Relaxed point defects in V2N (P-31m)

Each is one defect in a periodic cell, named by the atoms that it adds and removes. Nearby atoms may have rearranged, and its site needn't be the most stable one. Unless it was free, the lattice is the bulk crystal's, which may come from another functional.

Ti in place of one V atom (N24TiV47), relaxed in r2SCAN:
72
Lattice="-9.748 0 0 4.874 -8.442 0 -2.437 4.221 9.0376" pbc="T T T"
N 0.01 -8.44 -0.001
N -7.308 -4.219 -0.001
N -2.434 -4.219 0
V -0.802 -7.008 1.107
V 4.043 -7.003 1.097
V -3.252 -5.615 1.132
V 1.62 -5.64 1.113
V -5.664 -4.219 1.111
V -0.79 -4.219 1.111
V -3.254 -2.797 1.113
V 1.62 -2.82 1.13
V -5.675 -1.428 1.109
V -0.831 -1.433 1.097
Ti -8.099 0.004 1.099
V -3.227 0.002 1.113
N -2.415 -7.01 2.278
N 2.442 -7.034 2.263
N -4.874 -5.628 2.264
N 0.009 -5.622 2.267
N -4.864 -2.816 2.267
N 0 -2.809 2.264
N -7.289 -1.427 2.277
N -2.432 -1.404 2.263
V -6.485 -5.643 3.41
V -1.605 -5.635 3.417
V -4.073 -4.218 3.412
V 0.8 -4.22 3.409
V -6.479 -2.803 3.416
V -1.611 -2.795 3.411
V -8.915 -1.431 3.426
V -4.044 -1.42 3.412
V -6.503 0.002 3.409
V -1.63 0.002 3.408
V -8.915 1.436 3.426
V -4.045 1.423 3.414
N -7.308 -4.222 4.521
N -2.433 -4.216 4.522
N -9.741 0.002 4.52
N -4.869 0.001 4.521
V -3.254 -5.64 5.629
V 1.615 -5.644 5.625
V -5.668 -4.223 5.63
V -0.793 -4.216 5.63
V -8.132 -2.797 5.625
V -3.256 -2.796 5.629
V -5.694 -1.419 5.628
V -0.823 -1.417 5.63
V -8.107 0.005 5.635
V -3.231 -0.001 5.63
V -5.696 1.423 5.629
V -0.82 1.421 5.63
N -4.873 -2.813 6.776
N 0 -2.807 6.774
N -7.312 -1.403 6.776
N -2.439 -1.405 6.783
N -7.311 1.409 6.783
N -2.439 1.406 6.777
N -9.747 2.814 6.777
N -4.874 2.813 6.774
V -4.053 -4.221 7.905
V 0.787 -4.219 7.917
V -6.497 -2.797 7.912
V -1.611 -2.794 7.929
V -4.054 -1.433 7.939
V 0.819 -1.417 7.926
V -6.517 0 7.933
V -1.643 0.002 7.932
V -8.928 1.434 7.938
V -4.055 1.419 7.926
V -6.484 2.797 7.93
V -1.624 2.799 7.914
N 2.402 -4.219 9.009
